Relaxed point defects in CuIn2Mg4AgAlLiS10 (P21)

Each is one defect in a periodic cell, named by the atoms that it adds and removes. Nearby atoms may have rearranged, and its site needn't be the most stable one. Unless it was free, the lattice is the bulk crystal's, which may come from another functional.

One S vacancy (Ag4Al4Cu4In8Li4Mg16S39, charge +2), loosely relaxed in r2SCAN:
79
Lattice="8.0104 -6.4714 0.0352 8.0104 6.4714 0.0352 -1.9286 0 17.0889" pbc="T T T"
In 5.957 -3.224 1.043
S 6.024 -0.745 1.015
In 6.013 3.251 1.028
S 13.997 -0.742 1.058
Cu 10.022 -3.169 1.165
S 2.016 -0.889 1.208
S 10.023 -0.875 1.247
Cu 10.021 3.266 1.227
S 8.082 -4.024 2.164
Mg -0.034 -0.015 2.178
Mg 4.045 -0.004 2.211
Mg 7.989 0.038 2.222
S 3.915 2.458 2.203
S 8.065 2.482 2.238
Mg 12.036 0.04 2.266
S 11.933 2.487 2.319
Mg 7.506 -3.108 4.255
Mg 4.538 3.347 4.306
S 4.267 -0.794 4.542
Mg 4.017 -3.27 4.622
S 7.878 -0.774 4.585
S 12.214 -0.776 4.619
Mg 8.034 3.2 4.557
S 7.82 5.679 4.555
Ag 2.038 -0.627 5.577
S 6.017 -4.198 5.737
Al 6.045 0.003 5.692
Ag 10.04 -0.036 5.669
Al 14.043 0.009 5.722
S 6.09 2.268 5.735
S 9.997 2.524 5.806
S 6.124 -0.796 7.8
S 14.124 -0.732 7.851
Li 6.17 -3.21 7.971
Li 6.208 3.323 7.952
S 10.034 -0.78 8.129
S 1.971 -0.738 8.073
In 9.998 3.253 8.199
S 4.204 2.389 8.856
S 4.152 -3.909 9.085
In 10.114 -3.005 9.107
In 4.116 -0.081 9.066
In 12.147 0.115 9.09
Li -0.01 -0.028 9.211
Li 7.991 0 9.217
S 7.993 2.435 9.357
S 7.972 -4.048 9.459
Ag 4.013 3.217 11.3
S 0.043 -0.989 11.425
S 4.097 -0.692 11.432
S 12.092 -0.712 11.422
S 8.047 -1.022 11.458
Al 8.033 3.226 11.491
Al 7.951 -3.279 11.609
Ag 3.994 -3.238 11.582
Mg 2.012 -0.043 12.524
S 1.869 2.433 12.502
S 6.165 2.453 12.51
S 6.155 -4.093 12.632
Mg 6.122 -0.007 12.592
Mg 10.015 -0.046 12.561
S 9.825 2.399 12.579
Mg 14.117 -0.082 12.652
S 2.166 -0.781 14.849
Mg 6.099 -3.233 14.92
Mg 10.06 -3.236 14.868
S 6.023 -0.784 14.899
S 10.179 -0.79 14.881
Mg 6.124 3.212 14.858
Mg 10.029 3.241 14.87
S 6.001 5.658 14.928
S 4.074 2.314 15.849
S 4.041 -4.149 15.865
Cu 4.085 0.007 15.902
Cu 12.08 0.017 15.945
In 0.084 -0.003 15.969
In 8.107 0.009 16.007
S 8.096 -3.989 16.096
S 8.079 2.488 16.124

One S vacancy (Ag4Al4Cu4In8Li4Mg16S39, charge -2), loosely relaxed in r2SCAN:
79
Lattice="8.0104 -6.4714 0.0352 8.0104 6.4714 0.0352 -1.9286 0 17.0889" pbc="T T T"
S 5.982 -0.712 1.085
S 14.085 -0.707 1.119
In 6.065 3.26 1.105
In 6.001 -3.215 1.201
S 2.029 -0.886 1.245
Cu 10.024 -3.189 1.256
S 10.036 -0.865 1.269
Cu 10.04 3.263 1.252
S 3.982 2.482 2.174
S 8.094 -3.977 2.289
Mg 0.03 0.047 2.349
S 8.114 2.428 2.267
S 11.929 2.427 2.342
Mg 4.015 0.04 2.384
Mg 7.978 -0.045 2.354
Mg 12.082 -0.045 2.38
Mg 4.093 -3.267 4.646
S 12.223 -0.963 4.648
S 7.907 -0.947 4.635
Mg 3.892 2.969 4.585
Mg 7.973 3.233 4.584
Mg 8.262 -3.462 4.74
S 4.202 -0.823 4.667
S 7.941 5.691 4.69
Ag 2.059 1.048 5.201
S 6.042 2.182 5.644
S 6.065 -4.287 5.668
Al 6.078 -0.091 5.689
Al 14.035 -0.083 5.72
S 9.998 2.502 5.706
Ag 10.065 -0.051 5.76
In 9.613 -3.5 7.641
S 6.106 -0.829 7.836
S 14.079 -0.838 7.856
S 1.969 -0.691 7.87
Li 6.013 3.155 7.94
Li 6.148 -3.32 7.987
S 9.981 -0.891 8.132
In 10.001 3.322 8.051
S 3.916 2.48 8.879
S 4.067 -3.99 9.016
In 12.029 -0.021 9.025
In 4.054 0.056 8.951
Li -0.01 -0.061 9.154
Li 8.037 -0.047 9.178
S 8.02 2.46 9.318
S 7.821 -4.166 9.548
Ag 4.001 3.227 11.304
S 0.082 -1.001 11.444
S 4.095 -0.664 11.367
Al 8.016 -3.273 11.536
Ag 4.071 -3.231 11.453
S 8.067 -0.993 11.493
S 12.142 -0.675 11.454
Al 8.078 3.21 11.452
Mg 2.047 0.006 12.497
Mg 10.061 -0.048 12.542
S 6.222 2.439 12.499
Mg 6.115 -0.023 12.563
Mg 14.156 0.024 12.598
S 9.885 2.418 12.573
S 1.875 2.454 12.574
S 6.188 -3.999 12.687
Mg 6.137 3.252 14.812
Mg 10.07 -3.216 14.9
S 2.179 -0.754 14.853
S 10.192 -0.752 14.913
S 6.02 -0.745 14.922
Mg 10.069 3.258 14.87
S 6.031 5.71 14.901
Mg 6.103 -3.205 14.969
S 4.052 -4.096 15.94
S 4.115 2.37 15.854
In 0.1 0.013 16.019
Cu 4.079 0.046 15.968
In 8.11 0.04 16.046
Cu 12.116 0.048 15.997
S 8.102 -3.968 16.145
S 8.09 2.528 16.113

One S vacancy (Ag4Al4Cu4In8Li4Mg16S39, charge +1, atomic moments summing to 0.6 μB), loosely relaxed in r2SCAN:
79
Lattice="8.0104 -6.4714 0.0352 8.0104 6.4714 0.0352 -1.9286 0 17.0889" pbc="T T T"
S 6.019 -0.737 1.012
S 14.001 -0.734 1.046
In 6.01 3.259 1.035
In 5.955 -3.217 1.053
Cu 10.025 -3.16 1.193
S 2.017 -0.878 1.199
S 10.029 -0.862 1.233
Cu 10.025 3.275 1.222
S 8.078 -4.016 2.178
Mg -0.034 -0.009 2.179
Mg 4.044 0.002 2.217
Mg 7.99 0.04 2.217
S 3.919 2.467 2.228
S 8.068 2.488 2.229
Mg 12.043 0.042 2.264
S 11.933 2.493 2.32
Mg 7.534 -3.121 4.294
Mg 4.519 3.325 4.362
S 4.278 -0.774 4.541
Mg 8.042 3.227 4.549
Mg 4.031 -3.246 4.624
S 7.884 -0.779 4.558
S 12.235 -0.786 4.59
S 7.834 5.701 4.55
Ag 2.052 -0.659 5.62
Ag 10.059 0.017 5.594
S 6.009 -4.204 5.738
Al 6.069 -0.001 5.7
Al 14.045 0 5.728
S 6.128 2.263 5.729
S 10.005 2.579 5.783
S 6.132 -0.826 7.785
S 14.107 -0.77 7.833
Li 6.174 -3.237 8.001
S 10.015 -0.671 8.008
Li 6.166 3.277 7.989
S 1.968 -0.775 8.1
In 10.005 3.221 8.216
S 4.158 2.383 8.792
In 4.121 -0.02 9.032
S 4.154 -3.925 9.089
In 12.106 0.09 9.055
Li -0.032 -0.04 9.208
Li 8.018 -0.008 9.187
In 10.064 -2.831 9.367
S 7.986 2.425 9.368
S 7.868 -4.122 9.453
Ag 4.074 3.173 11.335
S 0.047 -1.011 11.442
S 4.094 -0.701 11.407
S 12.124 -0.693 11.416
S 8.017 -1.033 11.457
Al 8.045 3.207 11.496
Al 7.949 -3.318 11.554
Ag 4.007 -3.245 11.572
Mg 10.021 -0.086 12.515
Mg 2.022 -0.046 12.505
S 6.197 2.426 12.54
Mg 6.103 -0.028 12.58
Mg 14.125 -0.05 12.631
S 1.838 2.397 12.553
S 9.84 2.372 12.577
S 6.16 -4.073 12.662
S 2.168 -0.792 14.844
Mg 6.107 -3.227 14.93
Mg 10.041 -3.241 14.865
S 6.016 -0.78 14.907
S 10.179 -0.79 14.867
Mg 6.123 3.215 14.856
Mg 10.036 3.231 14.853
S 6.006 5.663 14.916
S 4.045 -4.144 15.877
Cu 4.074 0.019 15.897
Cu 12.082 0.019 15.929
S 4.066 2.328 15.857
In 0.088 0 15.952
In 8.111 0.015 15.984
S 8.092 -3.987 16.127
S 8.085 2.494 16.12

One S vacancy (Ag4Al4Cu4In8Li4Mg16S39, charge -1, atomic moments summing to 0.5 μB), loosely relaxed in r2SCAN:
79
Lattice="8.0104 -6.4714 0.0352 8.0104 6.4714 0.0352 -1.9286 0 17.0889" pbc="T T T"
S 6.012 -0.724 1.077
S 14.048 -0.722 1.109
In 6.032 3.253 1.13
In 6.016 -3.22 1.174
Cu 10.03 -3.182 1.24
S 2.023 -0.885 1.231
S 10.033 -0.861 1.274
Cu 10.038 3.259 1.257
S 3.947 2.468 2.224
S 8.108 -4 2.274
Mg 0.001 0.02 2.298
Mg 4.035 0.017 2.325
S 8.098 2.461 2.292
Mg 7.989 -0.015 2.351
Mg 12.066 -0.009 2.371
S 11.946 2.468 2.351
Mg 4.055 -3.181 4.645
S 7.849 -0.94 4.628
S 12.223 -0.934 4.644
Mg 3.928 3.015 4.617
Mg 7.967 3.296 4.597
Mg 8.15 -3.444 4.677
S 4.107 -0.703 4.678
S 7.956 5.777 4.692
Ag 1.985 1.063 5.558
S 6.024 -4.239 5.682
Al 6.035 -0.052 5.686
Ag 10.037 -0.013 5.685
Al 14.024 -0.041 5.719
S 6.037 2.223 5.671
S 9.982 2.532 5.71
In 9.829 -3.545 7.737
S 6.081 -0.841 7.813
S 14.084 -0.829 7.842
S 1.982 -0.69 7.891
Li 6.102 -3.322 7.994
S 9.973 -0.962 8.04
Li 6.073 3.169 7.958
In 9.994 3.314 8.067
S 4.045 -4.056 9.009
In 12.012 -0.083 9.008
In 4.071 0.022 9.001
S 4.023 2.464 8.97
Li 8.036 -0.088 9.147
Li -0.012 -0.045 9.146
S 8.031 2.425 9.326
S 7.917 -4.109 9.43
Ag 4.068 -3.271 11.446
S 0.08 -1.006 11.415
S 4.106 -0.705 11.387
S 12.125 -0.688 11.432
Ag 4.031 3.223 11.4
Al 8.063 -3.267 11.479
S 8.081 -0.993 11.455
Al 8.085 3.203 11.457
Mg 2.045 -0.026 12.501
Mg 10.056 -0.045 12.542
S 6.24 2.425 12.522
S 6.233 -4.029 12.599
Mg 6.133 -0.038 12.56
Mg 14.15 -0.012 12.587
S 1.88 2.427 12.553
S 9.89 2.418 12.58
Mg 6.133 3.238 14.841
Mg 6.117 -3.229 14.9
Mg 10.068 -3.228 14.886
S 2.176 -0.765 14.857
S 6.022 -0.766 14.909
S 10.188 -0.764 14.903
Mg 10.066 3.245 14.885
S 6.024 5.7 14.893
S 4.073 -4.106 15.929
S 4.098 2.364 15.889
In 0.093 0.015 16
Cu 4.086 0.039 15.952
In 8.106 0.022 16.037
Cu 12.109 0.04 15.984
S 8.097 -3.968 16.132
S 8.091 2.51 16.129

One Mg vacancy (Ag4Al4Cu4In8Li4Mg15S40, charge -2), relaxed in r2SCAN:
79
Lattice="8.0104 -6.4714 0.0352 8.0104 6.4714 0.0352 -1.9286 0 17.0889" pbc="T T T"
S 5.992 -0.754 1.032
S 14.019 -0.74 1.088
In 6.085 -3.262 1.213
S 1.987 -0.881 1.242
In 5.995 3.249 1.181
Cu 10.02 3.274 1.248
Cu 9.968 -3.224 1.254
S 10.019 -0.887 1.261
S 8.085 2.426 2.242
S 8.1 -4.003 2.295
Mg 4.039 -0.024 2.311
Mg 12.044 0.003 2.347
Mg -0.049 0.078 2.32
S 3.908 2.441 2.253
S 11.931 2.459 2.289
Mg 7.949 -0.058 2.359
Mg 4.13 -3.305 4.629
S 4.16 -0.823 4.612
S 7.801 -0.822 4.604
S 12.189 -0.849 4.624
Mg 3.927 3.169 4.639
Mg 7.923 3.159 4.582
S 7.818 5.597 4.611
Al 6.038 -0.016 5.623
Ag 9.953 -0.039 5.59
Ag 1.982 0.128 5.585
S 6.022 -4.279 5.678
S 9.834 -3.858 5.664
Al 14.005 0.011 5.696
S 5.954 2.255 5.702
S 9.987 2.542 5.719
Li 6.155 -3.294 7.831
S 6.086 -0.797 7.796
S 6.092 5.629 7.808
Li 6.095 3.184 7.947
In 10.015 -3.259 7.967
S 1.979 -0.771 8.052
S 10.003 -0.765 8.104
In 10.04 3.233 8.07
In 4.1 0.007 8.996
In 12.117 0.001 9.033
S 4.136 -3.993 9.056
Li -0.029 -0.008 9.125
S 4.093 2.472 9.07
Li 7.992 -0.04 9.165
S 8.038 -4.026 9.349
S 8.04 2.432 9.352
S 0.078 -0.979 11.413
S 4.123 -0.669 11.408
Ag 4.091 -3.229 11.496
Al 8.107 -3.243 11.454
S 8.095 -0.975 11.457
S 12.142 -0.658 11.452
Al 8.1 3.227 11.469
Ag 4.088 3.258 11.502
Mg 2.049 -0.019 12.509
Mg 10.066 -0.015 12.549
S 1.901 2.441 12.545
S 6.285 -4.028 12.564
Mg 6.147 -0.025 12.579
Mg 14.163 -0.012 12.622
S 6.277 2.436 12.564
S 9.908 2.447 12.587
Mg 6.114 -3.232 14.893
Mg 10.066 -3.22 14.893
S 2.149 -0.756 14.852
S 6.015 -0.768 14.901
S 10.17 -0.76 14.889
Mg 6.118 3.245 14.888
Mg 10.068 3.256 14.909
S 6.015 5.703 14.908
S 4.073 -4.102 15.904
Cu 4.07 0.037 15.938
S 4.077 2.368 15.912
In 0.079 0.025 16.034
Cu 12.083 0.047 15.984
S 8.097 -3.964 16.112
In 8.095 0.016 16.062
S 8.088 2.506 16.122

One Al vacancy (Ag4Al3Cu4In8Li4Mg16S40, charge -3), loosely relaxed in r2SCAN:
79
Lattice="8.0104 -6.4714 0.0352 8.0104 6.4714 0.0352 -1.9286 0 17.0889" pbc="T T T"
S 5.994 -0.717 1.005
S 14.007 -0.755 1.079
In 5.992 -3.187 1.196
Cu 10.005 -3.19 1.24
S 2 -0.874 1.197
S 10.005 -0.872 1.225
In 5.994 3.217 1.211
Cu 10.017 3.279 1.234
S 8.076 -4.04 2.233
Mg -0.039 -0.014 2.28
Mg 12.028 -0.016 2.345
S 11.919 2.431 2.273
S 3.888 2.463 2.266
S 8.099 2.463 2.255
Mg 4.032 -0.034 2.39
Mg 7.956 -0.03 2.389
S 4.224 -0.856 4.542
S 7.795 -0.845 4.545
Mg 4.025 -3.177 4.61
Mg 7.952 -3.169 4.587
S 12.198 -0.817 4.619
S 7.854 5.664 4.593
Mg 4.111 3.161 4.692
Mg 7.874 3.175 4.66
Ag 2.123 -0.083 5.506
Ag 9.909 -0.097 5.494
S 6.001 -4.26 5.664
S 9.956 -3.978 5.732
Al 14.028 -0.036 5.683
S 6.007 2.368 5.748
S 9.984 2.49 5.732
Li 6.103 -3.238 7.949
S 14.107 -0.774 7.857
Li 6.073 3.201 7.879
S 6.183 -0.912 7.98
In 10.025 -3.268 8.071
S 1.993 -0.758 8.077
S 9.986 -0.792 8.074
In 10.002 3.259 8.052
In 4.228 -0.07 8.923
In 12.08 -0.007 9.013
S 4.083 -4.021 9.063
Li -0.001 -0.038 9.145
S 4.094 2.442 9.082
Li 7.956 -0.043 9.178
S 8.039 -4.07 9.382
S 8.027 2.451 9.368
S 0.067 -0.981 11.439
S 12.13 -0.68 11.439
S 4.084 -0.645 11.437
Ag 4.084 -3.179 11.47
Al 8.092 -3.241 11.466
S 8.107 -0.982 11.495
Ag 4.076 3.226 11.484
Al 8.099 3.223 11.466
Mg 2.039 -0.002 12.503
Mg 6.121 -0.028 12.542
Mg 10.074 -0.016 12.544
S 6.261 -4.03 12.565
Mg 14.14 -0.013 12.598
S 6.275 2.436 12.572
S 9.912 2.442 12.59
S 1.883 2.452 12.573
S 2.145 -0.751 14.843
Mg 6.105 -3.214 14.876
Mg 10.062 -3.207 14.907
S 6.014 -0.757 14.881
S 10.181 -0.749 14.889
Mg 6.107 3.249 14.88
Mg 10.067 3.263 14.892
S 6.004 5.712 14.891
S 4.074 -4.09 15.918
Cu 4.071 0.048 15.916
S 4.072 2.377 15.916
In 0.077 0.028 16.01
In 8.09 0.028 16.035
Cu 12.088 0.054 15.987
S 8.077 -3.955 16.109
S 8.086 2.516 16.103

One Al vacancy (Ag4Al3Cu4In8Li4Mg16S40, charge -2, atomic moments summing to 0.7 μB), loosely relaxed in r2SCAN:
79
Lattice="8.0104 -6.4714 0.0352 8.0104 6.4714 0.0352 -1.9286 0 17.0889" pbc="T T T"
S 5.994 -0.735 0.986
S 14.006 -0.749 1.086
In 5.988 -3.21 1.167
Cu 9.997 -3.195 1.235
S 1.997 -0.879 1.203
S 10.005 -0.876 1.234
In 5.992 3.227 1.185
Cu 10.027 3.273 1.23
S 8.07 -4.031 2.246
S 8.097 2.457 2.239
Mg -0.039 -0.014 2.277
Mg 4.043 -0.032 2.334
Mg 7.943 -0.02 2.321
Mg 12.027 -0.018 2.344
S 11.922 2.434 2.289
S 3.89 2.455 2.252
S 4.273 -0.839 4.532
S 7.793 -0.835 4.529
Mg 4.056 -3.196 4.611
Mg 7.906 -3.21 4.592
S 12.16 -0.839 4.634
Mg 7.918 3.173 4.615
S 7.871 5.658 4.607
Mg 4.081 3.138 4.652
Ag 2.159 -0.047 5.527
Ag 9.88 -0.034 5.551
S 5.992 -4.281 5.694
S 9.939 -3.952 5.729
Al 14.016 -0.065 5.699
S 6.025 2.386 5.725
S 10.002 2.524 5.734
S 6.169 -0.856 7.934
S 14.102 -0.813 7.856
Li 6.087 3.167 7.919
Li 6.1 -3.201 7.965
In 10.016 -3.265 8.099
S 2.01 -0.756 8.067
S 9.98 -0.788 8.084
In 10.012 3.259 8.088
In 4.229 -0.067 8.967
In 12.09 -0.013 9.033
S 4.098 -4.022 9.063
Li 0.002 -0.04 9.142
S 4.092 2.445 9.081
Li 7.948 -0.047 9.194
S 8.026 -4.064 9.381
S 8.036 2.442 9.371
S 0.069 -0.979 11.431
S 4.086 -0.654 11.446
S 12.126 -0.682 11.445
Ag 4.085 -3.188 11.477
Al 8.089 -3.239 11.475
S 8.105 -0.982 11.494
Ag 4.079 3.227 11.493
Al 8.103 3.228 11.474
Mg 2.035 -0.001 12.508
Mg 6.127 -0.024 12.55
S 6.26 -4.032 12.565
Mg 10.069 -0.014 12.551
Mg 14.144 -0.014 12.6
S 6.277 2.438 12.567
S 9.915 2.443 12.59
S 1.885 2.453 12.568
S 2.143 -0.751 14.848
Mg 6.104 -3.213 14.872
Mg 10.055 -3.208 14.901
S 6.014 -0.757 14.887
S 10.177 -0.751 14.898
Mg 6.11 3.25 14.874
Mg 10.062 3.263 14.889
S 6 5.71 14.896
S 4.071 -4.1 15.91
Cu 4.07 0.052 15.902
S 4.07 2.378 15.91
In 0.073 0.028 16.003
In 8.09 0.029 16.031
Cu 12.085 0.047 15.985
S 8.072 -3.957 16.113
S 8.085 2.513 16.108

One In vacancy (Ag4Al4Cu4In7Li4Mg16S40, charge -3), loosely relaxed in r2SCAN:
79
Lattice="8.0104 -6.4714 0.0352 8.0104 6.4714 0.0352 -1.9286 0 17.0889" pbc="T T T"
S 5.981 -0.701 1.041
S 14.027 -0.706 1.068
In 5.98 -3.193 1.174
S 2.01 -0.838 1.211
S 10.019 -0.842 1.241
In 5.993 3.274 1.164
Cu 10.02 3.308 1.229
Cu 10.029 -3.176 1.268
S 8.066 -3.98 2.245
S 8.091 2.476 2.245
Mg -0.032 0.035 2.287
Mg 4.022 0.047 2.333
Mg 7.964 0.014 2.305
Mg 12.054 0.013 2.341
S 3.933 2.503 2.296
S 11.911 2.477 2.311
Mg 8.049 -3.281 4.642
S 4.199 -0.843 4.581
S 7.838 -0.805 4.57
S 12.221 -0.803 4.605
Mg 7.967 3.19 4.615
S 7.852 5.634 4.582
Mg 4.046 -3.287 4.664
Mg 3.958 3.199 4.735
Ag 2.021 0.138 5.642
S 6.029 -4.252 5.666
Al 6.022 -0.045 5.693
Al 14.04 -0.041 5.727
S 6.024 2.216 5.667
S 9.983 2.489 5.733
S 9.971 -3.893 5.76
Ag 10.026 -0.12 5.842
S 6.057 -0.847 7.788
S 6.094 5.622 7.784
Li 6.269 -3.325 8.032
Li 6.036 3.136 8.021
S 1.99 -0.846 8.055
In 10.058 3.182 8.146
S 9.963 -0.951 8.151
S 3.993 2.507 8.917
S 4.163 -4.079 9.02
In 11.983 -0.116 8.98
In 4.069 0.177 8.967
Li 8.052 -0.117 9.149
Li -0.01 0.018 9.134
S 8.03 2.388 9.367
S 7.947 -4.146 9.455
Ag 4.063 3.168 11.284
Ag 4.121 -3.267 11.425
Al 8.05 -3.305 11.413
S 0.084 -1.023 11.449
S 4.104 -0.708 11.375
S 8.056 -1.007 11.503
S 12.154 -0.706 11.455
Al 8.083 3.191 11.468
Mg 2.058 0.023 12.436
Mg 10.066 -0.066 12.475
Mg 6.109 -0.034 12.535
Mg 14.156 0.031 12.544
S 6.248 2.422 12.564
S 9.913 2.406 12.568
S 1.886 2.454 12.573
S 6.246 -4.009 12.673
S 2.169 -0.74 14.828
Mg 6.118 3.267 14.836
Mg 10.067 3.269 14.835
Mg 6.121 -3.196 14.924
Mg 10.057 -3.203 14.863
S 6.005 -0.735 14.919
S 10.181 -0.737 14.886
S 6.021 5.728 14.884
S 4.058 -4.073 15.93
Cu 4.061 0.076 15.928
S 4.08 2.405 15.914
In 0.092 0.042 15.968
In 8.104 0.052 16.004
Cu 12.1 0.066 15.953
S 8.095 2.543 16.108
S 8.106 -3.942 16.154

One In vacancy (Ag4Al4Cu4In7Li4Mg16S40, charge -2, atomic moments summing to 0.7 μB), loosely relaxed in r2SCAN:
79
Lattice="8.0104 -6.4714 0.0352 8.0104 6.4714 0.0352 -1.9286 0 17.0889" pbc="T T T"
S 5.993 -0.709 1.039
S 14.032 -0.709 1.066
In 5.996 -3.199 1.178
S 10.023 -0.852 1.241
S 2.013 -0.85 1.207
In 6.006 3.271 1.153
Cu 10.023 3.299 1.226
Cu 10.026 -3.182 1.264
S 8.097 2.463 2.246
S 8.079 -3.984 2.276
Mg -0.024 0.032 2.273
Mg 4.029 0.036 2.315
Mg 7.973 0.001 2.306
Mg 12.057 0.01 2.329
S 3.94 2.494 2.28
S 11.917 2.473 2.31
S 4.206 -0.852 4.576
S 7.85 -0.817 4.595
S 12.225 -0.802 4.612
Mg 7.98 3.173 4.606
S 7.844 5.623 4.577
Mg 4.053 -3.304 4.658
Mg 8.066 -3.291 4.676
Mg 3.999 3.198 4.689
Ag 2.002 0.054 5.606
S 6.039 -4.247 5.692
Al 6.02 -0.045 5.69
Al 14.045 -0.035 5.731
S 6.031 2.216 5.673
S 10.032 -3.968 5.76
S 9.989 2.447 5.76
Ag 10.033 -0.153 5.863
S 6.035 -0.812 7.803
S 6.106 5.64 7.799
Li 6.229 -3.299 8.034
S 1.952 -0.83 8.038
Li 6.06 3.163 7.984
S 10.013 -1.018 8.159
In 10.04 3.195 8.155
In 4.018 0.176 8.937
S 3.986 2.578 8.944
S 4.142 -4.066 9.042
In 12.021 -0.087 9.005
Li -0.017 0.078 9.137
Li 8.061 -0.153 9.165
S 7.985 -4.057 9.408
S 8.018 2.372 9.361
S 4.094 -0.664 11.339
Ag 4.025 3.17 11.347
Al 8.045 -3.282 11.408
S 0.07 -1.006 11.417
Ag 4.102 -3.232 11.453
S 8.061 -0.99 11.506
S 12.144 -0.707 11.451
Al 8.074 3.206 11.46
Mg 2.042 0.009 12.452
Mg 6.105 -0.027 12.535
Mg 10.062 -0.044 12.497
S 6.227 2.437 12.539
S 6.236 -4.007 12.642
Mg 14.152 0.025 12.559
S 1.862 2.445 12.573
S 9.9 2.427 12.569
S 2.169 -0.743 14.831
Mg 6.112 3.265 14.835
Mg 6.119 -3.2 14.91
Mg 10.051 -3.202 14.871
S 6.003 -0.739 14.906
S 10.182 -0.736 14.888
Mg 10.065 3.267 14.855
S 6.02 5.725 14.883
S 4.063 -4.078 15.933
Cu 4.066 0.069 15.927
S 4.077 2.396 15.907
In 0.091 0.041 15.97
In 8.098 0.044 16.007
Cu 12.101 0.065 15.952
S 8.097 -3.945 16.15
S 8.087 2.536 16.105

One interstitial S atom (Ag4Al4Cu4In8Li4Mg16S41, charge -2), loosely relaxed in r2SCAN:
81
Lattice="8.0104 -6.4714 0.0352 8.0104 6.4714 0.0352 -1.9286 0 17.0889" pbc="T T T"
S 6.002 -0.828 0.955
S 14.009 -0.77 1.048
In 5.999 -3.273 1.115
Cu 9.783 -3.057 1.082
Cu 10.239 3.405 1.09
S 2.146 -0.774 1.21
S 9.866 -0.766 1.248
In 5.989 3.171 1.237
S 3.63 2.674 2.051
S 8.35 2.674 2.05
S 8.054 -4.116 2.21
Mg -0.01 -0.128 2.229
Mg 12.01 -0.122 2.295
S 11.953 2.361 2.255
Mg 4.172 0.178 2.362
Mg 7.821 0.184 2.371
S 5.987 1.416 3.531
Mg 7.998 -3.364 4.543
Mg 7.712 2.981 4.527
Mg 3.994 -3.365 4.571
S 4.143 -0.963 4.628
S 7.882 -0.959 4.643
S 12.236 -0.962 4.607
Mg 4.281 2.974 4.557
S 7.804 5.514 4.582
Al 6.014 0.138 5.523
S 6.009 -4.322 5.641
Ag 1.965 -0.094 5.551
Ag 10.065 -0.09 5.574
S 10.068 -4.011 5.684
Al 14.022 -0.11 5.681
S 9.883 2.459 5.67
S 6.036 2.333 6.331
S 6.071 -0.866 7.715
Li 6.08 -3.291 7.866
S 14.098 -0.763 7.883
In 10.029 -3.27 8.027
In 9.931 3.216 8.007
S 1.95 -0.787 8.061
S 9.984 -0.794 8.079
Li 6.057 3.331 8.378
In 4.13 -0.033 8.936
S 4.056 -3.988 8.983
In 12.073 0.022 9.049
Li 7.925 -0.057 9.101
Li -0.017 0.013 9.151
S 3.996 2.432 9.211
S 8.008 -4.014 9.311
S 8.044 2.402 9.422
Ag 4.079 -3.198 11.421
Al 8.088 -3.223 11.433
S 0.087 -0.966 11.407
S 8.097 -0.961 11.412
S 4.136 -0.658 11.369
S 12.135 -0.651 11.448
Al 8.135 3.241 11.505
Ag 4.078 3.275 11.618
S 6.251 -4.023 12.487
Mg 2.069 0.015 12.464
Mg 6.153 0.01 12.532
Mg 10.052 -0.016 12.551
Mg 14.17 -0.008 12.616
S 9.953 2.446 12.568
S 1.858 2.463 12.553
S 6.295 2.465 12.578
Mg 6.077 -3.191 14.799
S 2.165 -0.723 14.791
S 6.018 -0.74 14.835
Mg 10.064 -3.206 14.914
S 10.15 -0.753 14.883
Mg 6.107 3.262 14.913
Mg 10.115 3.299 14.856
S 6.04 5.717 14.895
S 4.087 -4.135 15.845
Cu 4.082 0.029 15.9
Cu 12.089 0.01 15.947
S 4.072 2.359 15.904
S 8.024 -3.921 16.017
In 0.116 0.071 16.001
In 8.068 0.065 16.036
S 8.148 2.546 16.019

One interstitial S atom (Ag4Al4Cu4In8Li4Mg16S41, charge -1, atomic moments summing to 0.8 μB), loosely relaxed in r2SCAN:
81
Lattice="8.0104 -6.4714 0.0352 8.0104 6.4714 0.0352 -1.9286 0 17.0889" pbc="T T T"
S 6.001 -0.839 0.956
In 6.001 -3.281 1.099
Cu 9.732 -3.064 1.064
S 14.009 -0.788 1.064
Cu 10.286 3.391 1.085
S 2.116 -0.798 1.205
S 9.899 -0.788 1.249
In 5.991 3.171 1.231
S 3.556 2.666 2.076
S 8.42 2.658 2.08
Mg -0.024 -0.112 2.248
S 8.022 -4.111 2.253
Mg 12.028 -0.101 2.318
Mg 4.145 0.161 2.307
Mg 7.839 0.175 2.317
S 11.993 2.372 2.305
S 5.972 1.583 3.328
Mg 7.765 3.05 4.538
Mg 4.02 -3.295 4.607
Mg 7.977 -3.29 4.568
S 4.157 -0.864 4.595
S 7.861 -0.856 4.605
S 12.229 -0.919 4.623
Mg 4.234 3.042 4.572
S 7.811 5.558 4.596
Ag 1.967 -0.045 5.583
Ag 10.06 -0.034 5.599
Al 6.008 0.136 5.554
S 6.015 -4.28 5.667
S 10.042 -3.961 5.688
Al 14.022 -0.072 5.699
S 9.912 2.513 5.683
S 6.039 2.325 6.236
S 6.067 -0.858 7.71
Li 6.089 -3.285 7.906
S 14.095 -0.768 7.876
In 9.946 3.219 8.042
In 10.022 -3.264 8.051
S 1.955 -0.784 8.059
S 9.98 -0.789 8.075
Li 6.077 3.311 8.323
S 4.066 -3.995 9.003
In 4.125 -0.033 8.951
Li 7.93 -0.068 9.116
In 12.073 0.014 9.053
Li -0.018 -0.001 9.156
S 4.022 2.435 9.175
S 8.01 -4.029 9.32
S 8.039 2.392 9.41
Ag 4.076 -3.226 11.446
Al 8.092 -3.242 11.443
S 0.084 -0.989 11.407
S 8.096 -0.982 11.416
S 4.137 -0.684 11.368
S 12.132 -0.678 11.441
Al 8.123 3.22 11.501
Ag 4.078 3.25 11.592
S 6.256 -4.047 12.498
Mg 2.067 -0.013 12.46
Mg 6.153 -0.015 12.533
Mg 10.054 -0.037 12.54
Mg 14.164 -0.032 12.604
S 1.867 2.435 12.553
S 6.286 2.439 12.578
S 9.939 2.422 12.571
Mg 6.075 -3.218 14.796
S 6.019 -0.765 14.849
S 2.163 -0.749 14.801
Mg 10.108 3.27 14.849
Mg 10.072 -3.235 14.903
S 10.164 -0.782 14.881
Mg 6.101 3.233 14.901
S 6.023 5.688 14.893
S 4.083 -4.16 15.854
Cu 4.081 0.009 15.895
S 4.072 2.334 15.933
S 8.031 -3.958 16.032
In 0.098 0.026 15.973
In 8.087 0.023 16.011
Cu 12.087 -0.01 15.957
S 8.137 2.511 16.043
